Relaxed structures: In0.4375Al0.5625As/In0.375Ga0.625As0.0625Sb0.9375 on In0.875Al0.125As(110)

Each layer is strained to the substrate's lattice, and an alloy is one quasirandom cell.

Bulk In0.375Ga0.625As0.0625Sb0.9375, strained in its (110) plane (1 As, 10 Ga, 6 In and 15 Sb atoms), relaxed in r2SCAN+rVV10:
32
Lattice="8.5334 0 0 0 12.068 0 0 0 9.0321" pbc="T T T"
Sb 2.233 4.519 1.029
Sb 6.303 4.498 1.036
In 4.279 0.019 1.083
In 8.521 0.014 1.074
Ga 4.278 6.1 1.1
In 8.526 6.117 1.109
Sb 2.135 10.342 1.123
Sb 6.399 10.346 1.124
Sb 8.511 1.509 3.388
In 2.177 3.113 3.418
Sb 4.287 7.43 3.403
Ga 2.168 8.985 3.437
Ga 6.366 9.02 3.422
Sb 4.292 1.388 3.502
In 6.359 3.195 3.524
Sb 8.513 7.531 3.516
Sb 2.131 4.636 5.734
As 6.392 4.634 5.749
Ga 4.362 6.036 5.685
Ga 8.428 6.033 5.69
Sb 2.228 10.444 5.658
Sb 6.307 10.452 5.66
Ga 4.265 12.04 5.679
In 0.004 12.059 5.678
Sb 4.285 1.561 7.769
Ga 6.364 3.173 7.768
Sb 8.514 7.589 7.792
Sb 8.517 1.679 7.874
Ga 2.171 3.096 7.854
Sb 4.285 7.489 7.895
Ga 2.167 9.005 7.862
Ga 6.365 9.036 7.878

A superlattice of the two layers (18 Al, 34 As, 20 Ga, 26 In and 30 Sb atoms), relaxed in r2SCAN:
128
Lattice="8.5334 0 0 0 12.068 0 0 0 34.2897" pbc="T T T"
As 2.133 10.492 0.865
As 6.396 10.456 0.914
As 6.294 4.411 1.027
As 2.24 4.494 0.955
In 8.513 5.895 1.021
In 4.29 12.026 0.972
In 8.507 12.024 1.002
Al 4.287 5.887 1.087
In 2.147 8.97 3.024
As 4.372 1.47 3.135
As 8.42 1.493 3.145
In 2.142 2.938 3.088
Al 6.38 2.948 3.061
As 4.261 7.341 3.09
In 6.386 8.947 3.081
As 0.006 7.414 3.161
As 6.397 4.488 5.044
As 2.137 10.734 5.025
Al 8.499 0.006 5.112
Al 4.292 5.919 5.111
Al 8.501 5.926 5.104
Al 4.293 12.057 5.097
As 2.127 4.599 5.163
As 6.387 10.619 5.17
As -0.001 1.617 7.006
As 4.264 1.589 6.983
Al 2.15 2.992 7.039
Al 6.381 2.977 7.032
As 8.42 7.509 6.988
In 2.149 8.953 7.008
Al 6.383 8.961 7.036
As 4.379 7.422 7.086
As 2.235 4.473 9.009
As 6.396 10.407 9.022
As 6.298 4.364 9.103
Al 4.299 5.909 9.087
In 8.502 5.902 9.089
As 2.133 10.518 9.114
In 4.3 12.036 9.085
In 8.496 12.033 9.084
As 8.417 1.506 11.23
In 2.148 2.957 11.177
Al 6.38 2.966 11.171
As 4.266 7.306 11.158
In 6.382 8.941 11.214
In 2.153 8.95 11.221
As 4.379 1.479 11.254
As 0.003 7.392 11.262
Al 8.502 0 13.195
As 6.398 4.485 13.151
Al 4.291 5.902 13.196
Al 8.505 5.907 13.213
As 2.137 10.746 13.193
Al 4.291 12.055 13.215
As 2.131 4.589 13.267
As 6.388 10.637 13.287
As 8.432 7.545 15.045
As 0.003 1.602 15.086
As 4.263 1.58 15.104
Al 6.388 2.937 15.095
Al 2.145 2.954 15.11
As 4.368 7.481 15.11
Al 6.389 8.939 15.103
In 2.146 8.966 15.162
In 8.502 0.075 17.239
Sb 2.23 4.562 17.226
Ga 4.307 6.151 17.208
In 4.296 0.08 17.288
Sb 6.313 4.489 17.276
In 8.507 6.17 17.284
Sb 6.398 10.352 17.348
Sb 2.132 10.436 17.529
Sb 8.507 1.582 19.565
In 2.186 3.186 19.64
Sb 4.299 7.456 19.578
Sb 4.303 1.451 19.719
Sb 8.507 7.569 19.722
Ga 6.363 9.075 19.667
In 6.36 3.271 19.802
Ga 2.176 9.007 19.759
Ga 4.266 0.022 21.892
In 0.011 0.052 21.855
Ga 4.36 6.096 21.893
Ga 8.434 6.091 21.914
Sb 2.23 10.492 21.942
Sb 6.312 10.506 21.896
Sb 2.133 4.687 21.969
As 6.394 4.702 22.014
Sb 4.285 1.614 23.987
Ga 6.366 3.223 24.016
Sb 8.517 7.636 24.028
Sb 8.52 1.726 24.075
Ga 2.172 3.15 24.092
Sb 4.288 7.541 24.118
Ga 2.167 9.056 24.138
Ga 6.371 9.089 24.117
In 4.283 0.081 26.333
In 8.518 0.08 26.323
Sb 6.298 4.525 26.333
Sb 2.236 4.563 26.308
Ga 4.286 6.144 26.357
In 8.518 6.146 26.371
Sb 2.134 10.41 26.409
Sb 6.4 10.405 26.392
Sb 8.512 1.559 28.655
In 2.181 3.165 28.711
Sb 4.291 7.482 28.663
Ga 2.167 9.029 28.698
Ga 6.368 9.076 28.688
Sb 4.294 1.434 28.763
In 6.36 3.245 28.847
Sb 8.51 7.578 28.77
In 0.01 0.041 30.947
Ga 4.264 0.007 30.932
Sb 2.227 10.466 30.927
Sb 6.312 10.485 30.939
Sb 2.132 4.696 31.026
Ga 4.358 6.113 30.962
Ga 8.431 6.106 30.96
As 6.391 4.704 31.065
Sb 4.287 1.625 33.006
Sb 8.519 1.746 33.141
Ga 6.361 3.253 33.109
Sb 8.511 7.609 33.104
Ga 2.178 3.174 33.173
Sb 4.291 7.49 33.222
Ga 2.173 9.055 33.155
Ga 6.361 9.088 33.181
